Relaxed structures: P42/mnm IrO2(110) on I4/mmm SnF4(001)

4 cells of IrO2(110) on 5 of SnF4(001), with [1-1-2] along [120]; the film is strained by +1.7% and +1.7% in the plane and −0.5% along its normal. The learned potential PET-MAD placed the film on the substrate, for up to three pairs of terminations. DFT then relaxed up to 6 Å on each side of the interface, with the rest of the substrate held and the rest of the film rigid, and the same atoms of each slab alone.

The interface (100 F, 32 Ir, 64 O and 25 Sn atoms), relaxed in r2SCAN+rVV10:
221
Lattice="4.0647 8.1294 0 -8.1294 4.0647 0 0 0 46.08" pbc="T T F"
F -4.076 4.065 6.94
F -0.011 4.065 6.94
F -4.076 8.13 6.94
F -0.011 8.13 6.94
F 4.053 8.13 6.94
F -0.002 2.03 8.803
F -6.101 4.061 8.803
Sn -4.068 4.061 8.818
F -2.037 4.061 8.803
Sn -0.004 4.061 8.818
F 2.028 4.061 8.803
F -4.066 6.095 8.803
F -0.002 6.095 8.803
Sn -4.068 8.126 8.818
F -2.037 8.126 8.803
Sn -0.004 8.126 8.818
F 2.028 8.126 8.803
Sn 4.061 8.126 8.818
F -4.066 10.159 8.803
F -0.002 10.159 8.803
F -0.004 0.003 10.708
F -4.069 4.067 10.708
F -0.004 4.067 10.708
F -4.069 8.132 10.708
F -0.004 8.132 10.708
F -2.034 2.034 10.841
F -6.099 6.099 10.841
F -2.034 6.099 10.841
F 2.03 6.099 10.841
F -2.034 10.163 10.841
F -4.065 2.032 12.732
Sn -2.032 2.032 12.732
F 0 2.032 12.732
F -6.097 4.065 12.732
F -2.032 4.065 12.732
F 2.032 4.065 12.732
Sn -6.097 6.097 12.732
F -4.065 6.097 12.732
Sn -2.032 6.097 12.732
F 0 6.097 12.732
Sn 2.032 6.097 12.732
F -2.032 8.129 12.732
F 2.032 8.129 12.732
F -4.065 10.162 12.732
Sn -2.032 10.162 12.732
F 0 0 14.635
F -2.032 2.032 14.632
F -4.065 4.065 14.635
F 0 4.065 14.635
F -6.097 6.097 14.632
F -2.032 6.097 14.632
F 2.032 6.097 14.632
F -4.065 8.129 14.635
F 0 8.129 14.635
F -2.032 10.162 14.632
Sn 0 0 16.535
F -4.065 2.032 16.535
F 0 2.032 16.535
F -6.097 4.065 16.535
Sn -4.065 4.065 16.535
F -2.032 4.065 16.535
Sn 0 4.065 16.535
F 2.032 4.065 16.535
F -4.065 6.097 16.535
F 0 6.097 16.535
Sn -4.065 8.129 16.535
F -2.032 8.129 16.535
Sn 0 8.129 16.535
F 2.032 8.129 16.535
F -4.065 10.162 16.535
F 0 0 18.435
F -2.032 2.032 18.438
F -4.065 4.065 18.435
F 0 4.065 18.435
F -6.097 6.097 18.438
F -2.032 6.097 18.438
F 2.032 6.097 18.438
F -4.065 8.129 18.435
F 0 8.129 18.435
F -2.032 10.162 18.438
F -4.065 2.032 20.338
Sn -2.032 2.032 20.338
F 0 2.032 20.338
F -6.097 4.065 20.338
F -2.032 4.065 20.338
F 2.032 4.065 20.338
Sn -6.097 6.097 20.338
F -4.065 6.097 20.338
Sn -2.032 6.097 20.338
F 0 6.097 20.338
Sn 2.032 6.097 20.338
F -2.032 8.129 20.338
F 2.032 8.129 20.338
F -4.065 10.162 20.338
Sn -2.032 10.162 20.338
F -2.024 2.089 22.232
F 2.026 6.045 22.232
F -6.113 6.126 22.229
F -2.014 6.072 22.229
F -2.033 10.161 22.224
F -3.948 4.024 22.313
F -4.18 8.175 22.313
F 0 4.068 22.428
F 0.25 8.109 22.429
F 3.821 8.155 22.429
F -6.167 4.064 23.825
F -1.957 8.133 23.825
Sn -4.12 4.057 24.192
F -4.063 6.1 24.236
Sn -4.004 8.143 24.192
Sn 0.007 0.034 24.311
Sn 0.002 4.068 24.319
Sn -0.001 8.102 24.312
F -0.133 2.073 24.378
F 0.137 6.062 24.376
F 0.06 10.12 24.41
F -4.122 10.209 24.405
F -2.07 4.151 24.483
F -6.055 8.05 24.482
F 2.035 8.131 24.589
F -4.854 3.999 25.917
F -3.27 8.206 25.916
F -7.554 4.396 26.153
F -0.564 7.799 26.157
F 0.004 4.07 26.285
O -2.966 3.063 27.29
O -4.058 6.106 27.295
O 2.038 8.139 27.294
O -5.149 9.151 27.29
Ir -2.519 1.541 28.445
O -0.643 2.149 28.42
Ir -3.537 4.588 28.439
O -1.659 5.233 28.402
O 0.658 6.002 28.419
Ir 2.534 6.609 28.445
O -6.456 6.983 28.403
Ir -4.577 7.626 28.439
O -5.428 3.942 28.462
Ir 0.007 4.076 28.453
Ir -7.12 5.056 28.463
Ir -0.995 7.16 28.462
O -2.687 8.274 28.46
O -0.342 9.067 28.477
Ir -2.025 10.172 28.527
O -3.708 11.278 28.479
O -3.025 3.066 29.645
O -4.057 6.107 29.642
O 2.04 8.14 29.647
O -5.088 9.149 29.645
O 0.008 4.075 30.378
O -7.065 5.114 30.381
O -1.05 7.1 30.381
O -2.025 10.171 30.422
O -1.369 1.922 31.581
Ir 0.518 2.556 31.577
Ir -3.041 3.057 31.584
Ir -6.596 3.574 31.589
O -4.708 4.197 31.584
O -2.389 4.966 31.587
Ir -0.503 5.593 31.577
Ir -4.057 6.107 31.582
O 1.384 6.228 31.581
O -5.725 7.248 31.586
O -3.406 8.018 31.584
Ir 2.04 8.139 31.584
Ir -1.517 8.64 31.588
Ir -5.074 9.157 31.584
O 0.371 9.272 31.581
O -4.42 11.07 31.581
O 0.008 4.074 32.778
O -7.106 5.09 32.778
O -1.009 7.123 32.778
O -2.025 10.171 32.778
O -3.041 3.059 33.535
O -4.058 6.108 33.535
O 2.04 8.14 33.535
O -5.074 9.156 33.535
Ir -2.534 1.534 34.739
O -0.651 2.164 34.749
O -5.435 3.956 34.74
Ir 0.006 4.077 34.741
Ir -3.55 4.583 34.739
Ir -7.107 5.093 34.741
O -1.667 5.212 34.749
O 0.662 5.988 34.74
Ir 2.547 6.615 34.739
O -6.451 7.005 34.74
Ir -1.01 7.126 34.741
Ir -4.566 7.631 34.739
O -2.683 8.261 34.749
O -0.354 9.037 34.74
Ir -2.027 10.174 34.741
O -3.7 11.309 34.749
O -3.054 3.055 35.922
O -4.07 6.104 35.922
O 2.027 8.136 35.922
O -5.086 9.152 35.922
O 0.012 4.082 36.68
O -7.101 5.098 36.68
O -1.004 7.13 36.68
O -2.02 10.179 36.68
Ir -3.035 3.068 37.833
Ir -4.051 6.116 37.833
Ir 2.046 8.149 37.833
Ir -5.067 9.165 37.833
Ir 0.523 2.559 37.92
Ir -6.59 3.575 37.92
Ir -0.493 5.608 37.92
Ir -1.509 8.656 37.92
O -1.37 1.927 37.959
O -4.697 4.205 37.961
O -2.386 4.975 37.959
O 1.4 6.237 37.961
O -5.713 7.254 37.961
O -3.403 8.024 37.959
O 0.384 9.286 37.961
O -4.419 11.072 37.959
O 0.013 4.083 39.047
O -7.1 5.099 39.047
O -1.003 7.131 39.047
O -2.019 10.18 39.047

The strained slab of P42/mnm IrO2(110) alone (32 Ir and 64 O atoms), relaxed in r2SCAN+rVV10:
96
Lattice="4.0647 8.1294 0 -8.1294 4.0647 0 0 0 25.6" pbc="T T F"
O -3.032 3.059 6.913
O -4.048 6.108 6.912
O 2.049 8.14 6.913
O -5.064 9.156 6.913
Ir -2.524 1.535 8.062
O -0.637 2.163 8.051
O -5.428 3.953 8.051
Ir 0.016 4.075 8.141
Ir -3.541 4.583 8.062
Ir -7.097 5.091 8.141
O -1.653 5.212 8.051
O 0.668 5.986 8.051
Ir 2.556 6.615 8.062
O -6.445 7.002 8.051
Ir -1 7.124 8.141
Ir -4.557 7.632 8.062
O -2.67 8.26 8.051
O -0.348 9.035 8.051
Ir -2.016 10.172 8.141
O -3.686 11.309 8.051
O -3.036 3.058 9.274
O -4.051 6.106 9.274
O 2.046 8.139 9.274
O -5.067 9.155 9.274
O 0.005 4.07 10.047
O -7.108 5.086 10.047
O -1.012 7.119 10.047
O -2.028 10.167 10.047
O -1.369 1.918 11.221
Ir 0.519 2.548 11.231
Ir -3.038 3.057 11.219
Ir -6.594 3.564 11.231
O -4.706 4.194 11.217
O -2.386 4.968 11.221
Ir -0.498 5.596 11.231
Ir -4.055 6.105 11.219
O 1.39 6.226 11.217
O -5.723 7.243 11.217
O -3.402 8.016 11.221
Ir 2.043 8.137 11.219
Ir -1.514 8.645 11.231
Ir -5.07 9.154 11.219
O 0.374 9.275 11.217
O -4.418 11.065 11.221
O 0.01 4.072 12.421
O -7.103 5.088 12.421
O -1.006 7.12 12.421
O -2.022 10.169 12.421
O -3.038 3.057 13.179
O -4.055 6.105 13.179
O 2.042 8.138 13.179
O -5.071 9.154 13.179
Ir -2.531 1.532 14.383
O -0.648 2.161 14.393
O -5.432 3.954 14.384
Ir 0.009 4.075 14.384
Ir -3.547 4.58 14.383
Ir -7.104 5.091 14.384
O -1.664 5.21 14.393
O 0.665 5.986 14.384
Ir 2.55 6.613 14.383
O -6.448 7.002 14.384
Ir -1.008 7.123 14.384
Ir -4.563 7.629 14.383
O -2.68 8.258 14.393
O -0.351 9.034 14.384
Ir -2.024 10.172 14.384
O -3.697 11.307 14.393
O -3.051 3.053 15.565
O -4.067 6.101 15.565
O 2.03 8.133 15.565
O -5.083 9.15 15.565
O 0.015 4.079 16.324
O -7.098 5.096 16.324
O -1.001 7.128 16.324
O -2.018 10.176 16.324
Ir -3.032 3.065 17.477
Ir -4.048 6.114 17.477
Ir 2.049 8.146 17.477
Ir -5.064 9.162 17.477
O -1.367 1.924 17.603
Ir 0.526 2.556 17.564
Ir -6.587 3.573 17.564
O -4.694 4.202 17.604
O -2.384 4.973 17.603
Ir -0.49 5.605 17.564
O 1.403 6.235 17.604
O -5.711 7.251 17.604
O -3.4 8.021 17.603
Ir -1.506 8.654 17.564
O 0.386 9.283 17.604
O -4.416 11.07 17.603
O 0.016 4.08 18.691
O -7.097 5.096 18.691
O -1 7.128 18.691
O -2.016 10.177 18.691
